Relaxed structures from a DFT study of CHCCH adsorbed on Mo(111)

They can include metastable forms and reference structures, such as a clean host or a free molecule. Learned potentials proposed many of the starting structures, and made any amorphous part.

A slab (C3H2Mo84), relaxed in rev-vdW-DF2 with the first 42 atoms held:
89
Lattice="11.7814 0 0 -5.8907 10.203 0 0 0 25" pbc="T T F"
Mo 9.257 0.486 6
Mo 1.683 1.943 6
Mo 5.891 3.401 6
Mo -1.683 4.859 6
Mo 2.525 6.316 6
Mo 6.732 7.774 6
Mo -0.841 9.231 6
Mo 6.732 0.972 6.909
Mo -0.841 2.429 6.909
Mo 3.366 3.887 6.909
Mo 7.574 5.344 6.909
Mo 0 6.802 6.909
Mo 4.208 8.26 6.909
Mo -3.366 9.717 6.909
Mo 0 0 7.818
Mo 4.208 1.458 7.818
Mo 8.415 2.915 7.818
Mo 0.842 4.373 7.818
Mo 5.049 5.83 7.818
Mo -2.525 7.288 7.818
Mo 1.683 8.745 7.818
Mo 9.257 0.486 8.727
Mo 1.683 1.943 8.727
Mo 5.891 3.401 8.727
Mo -1.683 4.859 8.727
Mo 2.525 6.316 8.727
Mo 6.732 7.774 8.727
Mo -0.841 9.231 8.727
Mo 6.732 0.972 9.636
Mo -0.841 2.429 9.636
Mo 3.366 3.887 9.636
Mo 7.574 5.344 9.636
Mo 0 6.802 9.636
Mo 4.208 8.26 9.636
Mo -3.366 9.717 9.636
Mo 0 0 10.545
Mo 4.208 1.458 10.545
Mo 8.415 2.915 10.545
Mo 0.842 4.373 10.545
Mo 5.049 5.83 10.545
Mo -2.525 7.288 10.545
Mo 1.683 8.745 10.545
Mo 9.264 0.481 11.463
Mo 1.685 1.936 11.469
Mo 5.891 3.404 11.466
Mo -1.684 4.862 11.462
Mo 2.524 6.315 11.464
Mo 6.733 7.778 11.476
Mo -0.85 9.231 11.461
Mo 6.73 0.967 12.382
Mo -0.844 2.424 12.393
Mo 3.362 3.875 12.394
Mo 7.576 5.348 12.406
Mo 0.005 6.793 12.391
Mo 4.213 8.252 12.406
Mo -3.378 9.717 12.372
Mo 4.197 1.453 13.303
Mo 8.411 2.906 13.281
Mo 0.845 4.369 13.29
Mo 5.042 5.83 13.307
Mo -2.534 7.301 13.288
Mo 1.678 8.741 13.285
Mo -5.88 10.196 13.305
Mo -0.842 9.202 14.236
Mo 9.267 0.486 14.267
Mo 1.658 1.941 14.296
Mo 5.87 3.395 14.263
Mo -1.668 4.852 14.265
Mo 2.53 6.292 14.269
Mo 6.752 7.734 14.329
Mo 6.718 0.962 14.999
Mo -0.861 2.459 15.027
Mo 3.372 3.868 15.037
Mo 7.614 5.267 15.015
Mo -0.001 6.787 15.021
Mo 4.108 8.267 15.06
Mo -3.309 9.788 15.081
Mo 0.839 4.368 15.747
Mo 11.67 0.015 15.786
Mo 4.247 1.49 15.788
Mo 8.403 2.888 15.751
Mo 5.063 5.787 15.772
Mo -2.511 7.276 15.805
Mo 1.651 8.771 15.756
C -4.611 8.522 16.373
C 5.822 7.994 16.452
C -3.407 8.701 17.084
H 5.661 7.384 17.387
H -3.339 9.043 18.121

A slab (C3H2Mo84), relaxed in rev-vdW-DF2 with the first 42 atoms held:
89
Lattice="11.7814 0 0 -5.8907 10.203 0 0 0 25" pbc="T T F"
Mo 9.257 0.486 6
Mo 1.683 1.943 6
Mo 5.891 3.401 6
Mo -1.683 4.859 6
Mo 2.525 6.316 6
Mo 6.732 7.774 6
Mo -0.841 9.231 6
Mo 6.732 0.972 6.909
Mo -0.841 2.429 6.909
Mo 3.366 3.887 6.909
Mo 7.574 5.344 6.909
Mo 0 6.802 6.909
Mo 4.208 8.26 6.909
Mo -3.366 9.717 6.909
Mo 0 0 7.818
Mo 4.208 1.458 7.818
Mo 8.415 2.915 7.818
Mo 0.842 4.373 7.818
Mo 5.049 5.83 7.818
Mo -2.525 7.288 7.818
Mo 1.683 8.745 7.818
Mo 9.257 0.486 8.727
Mo 1.683 1.943 8.727
Mo 5.891 3.401 8.727
Mo -1.683 4.859 8.727
Mo 2.525 6.316 8.727
Mo 6.732 7.774 8.727
Mo -0.841 9.231 8.727
Mo 6.732 0.972 9.636
Mo -0.841 2.429 9.636
Mo 3.366 3.887 9.636
Mo 7.574 5.344 9.636
Mo 0 6.802 9.636
Mo 4.208 8.26 9.636
Mo -3.366 9.717 9.636
Mo 0 0 10.545
Mo 4.208 1.458 10.545
Mo 8.415 2.915 10.545
Mo 0.842 4.373 10.545
Mo 5.049 5.83 10.545
Mo -2.525 7.288 10.545
Mo 1.683 8.745 10.545
Mo 1.68 1.95 11.433
Mo 9.252 0.488 11.467
Mo 5.881 3.403 11.457
Mo -1.669 4.854 11.47
Mo 2.521 6.309 11.472
Mo 6.733 7.783 11.459
Mo -0.842 9.23 11.468
Mo 6.725 0.964 12.403
Mo -0.849 2.429 12.374
Mo 3.361 3.891 12.376
Mo 7.578 5.342 12.383
Mo -0.001 6.787 12.415
Mo 4.205 8.258 12.402
Mo -3.364 9.72 12.391
Mo -0.008 0.017 13.303
Mo 4.194 1.468 13.306
Mo 8.399 2.908 13.291
Mo 5.046 5.845 13.287
Mo -2.521 7.287 13.291
Mo 1.677 8.736 13.306
Mo 0.855 4.335 13.354
Mo 1.685 1.917 14.237
Mo 5.899 3.393 14.24
Mo 9.237 0.455 14.258
Mo -1.68 4.861 14.27
Mo 2.506 6.316 14.276
Mo 6.729 7.774 14.25
Mo -0.831 9.219 14.267
Mo 6.703 0.958 15.04
Mo 7.573 5.342 15.004
Mo -0.003 6.771 15.047
Mo 4.22 8.277 15.038
Mo -3.354 9.663 15.023
Mo -0.986 2.416 15.067
Mo 3.471 3.97 15.07
Mo 0.049 0.109 15.785
Mo 4.08 1.518 15.779
Mo 8.332 2.934 15.766
Mo 0.897 4.159 15.84
Mo 5.099 5.899 15.764
Mo -2.528 7.274 15.752
Mo 1.666 8.736 15.755
C 1.597 2.178 16.413
C 0.237 2.08 16.884
C 2.713 2.959 16.884
H -0.01 2.214 17.951
H 2.825 3.214 17.952

A slab (C3H2Mo84), relaxed in rev-vdW-DF2 with the first 42 atoms held:
89
Lattice="11.7814 0 0 -5.8907 10.203 0 0 0 25" pbc="T T F"
Mo 9.257 0.486 6
Mo 1.683 1.943 6
Mo 5.891 3.401 6
Mo -1.683 4.859 6
Mo 2.525 6.316 6
Mo 6.732 7.774 6
Mo -0.841 9.231 6
Mo 6.732 0.972 6.909
Mo -0.841 2.429 6.909
Mo 3.366 3.887 6.909
Mo 7.574 5.344 6.909
Mo 0 6.802 6.909
Mo 4.208 8.26 6.909
Mo -3.366 9.717 6.909
Mo 0 0 7.818
Mo 4.208 1.458 7.818
Mo 8.415 2.915 7.818
Mo 0.842 4.373 7.818
Mo 5.049 5.83 7.818
Mo -2.525 7.288 7.818
Mo 1.683 8.745 7.818
Mo 9.257 0.486 8.727
Mo 1.683 1.943 8.727
Mo 5.891 3.401 8.727
Mo -1.683 4.859 8.727
Mo 2.525 6.316 8.727
Mo 6.732 7.774 8.727
Mo -0.841 9.231 8.727
Mo 6.732 0.972 9.636
Mo -0.841 2.429 9.636
Mo 3.366 3.887 9.636
Mo 7.574 5.344 9.636
Mo 0 6.802 9.636
Mo 4.208 8.26 9.636
Mo -3.366 9.717 9.636
Mo 0 0 10.545
Mo 4.208 1.458 10.545
Mo 8.415 2.915 10.545
Mo 0.842 4.373 10.545
Mo 5.049 5.83 10.545
Mo -2.525 7.288 10.545
Mo 1.683 8.745 10.545
Mo -0.837 9.232 11.433
Mo 9.245 0.479 11.467
Mo 1.69 1.938 11.46
Mo 5.894 3.401 11.464
Mo -1.677 4.867 11.46
Mo 2.522 6.325 11.473
Mo 6.729 7.774 11.467
Mo 6.737 0.968 12.377
Mo -0.844 2.419 12.384
Mo 3.365 3.883 12.402
Mo 7.571 5.348 12.403
Mo 0.009 6.8 12.377
Mo 4.196 8.26 12.415
Mo -3.365 9.706 12.387
Mo 4.225 1.451 13.305
Mo 8.412 2.927 13.29
Mo 0.851 4.363 13.287
Mo 5.041 5.833 13.307
Mo -2.511 7.287 13.305
Mo 5.883 10.194 13.291
Mo 1.641 8.748 13.354
Mo -1.706 4.853 14.243
Mo -0.871 9.233 14.236
Mo 9.248 0.477 14.267
Mo 1.674 1.94 14.252
Mo 5.864 3.421 14.254
Mo 2.526 6.325 14.278
Mo 6.704 7.766 14.269
Mo -0.848 2.421 15.004
Mo 3.366 3.863 15.038
Mo 7.573 5.365 15.037
Mo 4.172 8.265 15.05
Mo -3.425 9.722 15.018
Mo 6.787 1.095 15.073
Mo 0.013 6.662 15.072
Mo 4.259 1.343 15.781
Mo 8.465 2.966 15.765
Mo 0.869 4.288 15.764
Mo 5.049 5.834 15.754
Mo -2.425 7.354 15.781
Mo 1.464 8.79 15.841
Mo 5.871 10.202 15.752
C -0.602 9.183 16.412
C 5.881 0.206 16.884
C -0.498 7.826 16.885
H 6.114 0.358 17.952
H -0.334 7.599 17.952
